Computed properties of Zr4Ti4Cu3Ag (Cm)

This crystal was derived from ZrTiAg (I4mm; itself a constructed crystal) by replacing 75% of the Ag by Cu in an ordered pattern.

VASP relaxed the cell in r2SCAN, with PBE PAW potentials (Ti_sv, Cu, Zr_sv, Ag), a 500 eV cutoff, Gaussian smearing of 0.1 eV. A copy was also relaxed with PBEsol (GPAW) and the machine-learned potential PET-OMat-S.

Computing times, on virtual CPUs of a shared Intel Xeon server
Method | k-points | One run
r2SCAN (VASP) | 6×6×6 | not given
r2SCAN (GPAW) | 6×6×6 | 11 min on 8 CPUs
PBEsol (GPAW) | 6×6×6 | 4.5 min on 8 CPUs
PET-OMat-S | n/a | under 1 s on 1 CPU
One run is the wall time to compute the 12-atom cell from scratch, at fixed geometry with those k-points, plus any analysis of its bands, orbitals and charges, which differs between methods.

The density of states is a broadened average over interpolated bands, and can be 20% or more from the value at the Fermi level itself.

The crystal is monoclinic (Cm). Its primitive cell in extended XYZ format, in Å:
12
Lattice="-6.2006 -0.0072 -0.0027 0.0072 6.2006 0.0027 1.5494 1.5494 -5.5395" pbc="T T T"
Ti -1.505 4.607 -1.936
Ti -1.508 1.589 -1.945
Ti -4.686 4.604 -1.928
Ti -4.691 1.585 -1.939
Zr -4.666 1.555 -5.471
Zr -4.664 4.626 -5.431
Zr -1.536 1.561 -5.491
Zr -1.534 4.631 -5.469
Cu 0.001 3.097 -3.496
Cu 0.002 6.201 -3.451
Cu -3.096 3.092 -3.454
Ag -3.089 6.201 -3.464

Method | Formation energy (eV/atom) | Volume per atom (Å³) | Bulk modulus (GPa) | Density of states within 0.4 eV of E_F (states/eV per atom)
r2SCAN | −0.087 | 17.75 | n/a | 0.73
PBEsol | −0.102 | 17.21 | n/a | 0.81
PET-OMat-S | −0.093 | 17.94 | 107 | n/a

It has no band gap in r2SCAN, and the states at the Fermi level are mainly Ti d and Zr d. The force field EAM has no result, as it relaxes the crystal to another structure.

At 0 K, PET-OMat-S finds no imaginary vibration at the zone centre. Its r2SCAN energy of mixing from ZrTiAg and ZrTiCu in the I4mm structure is +15 meV/atom.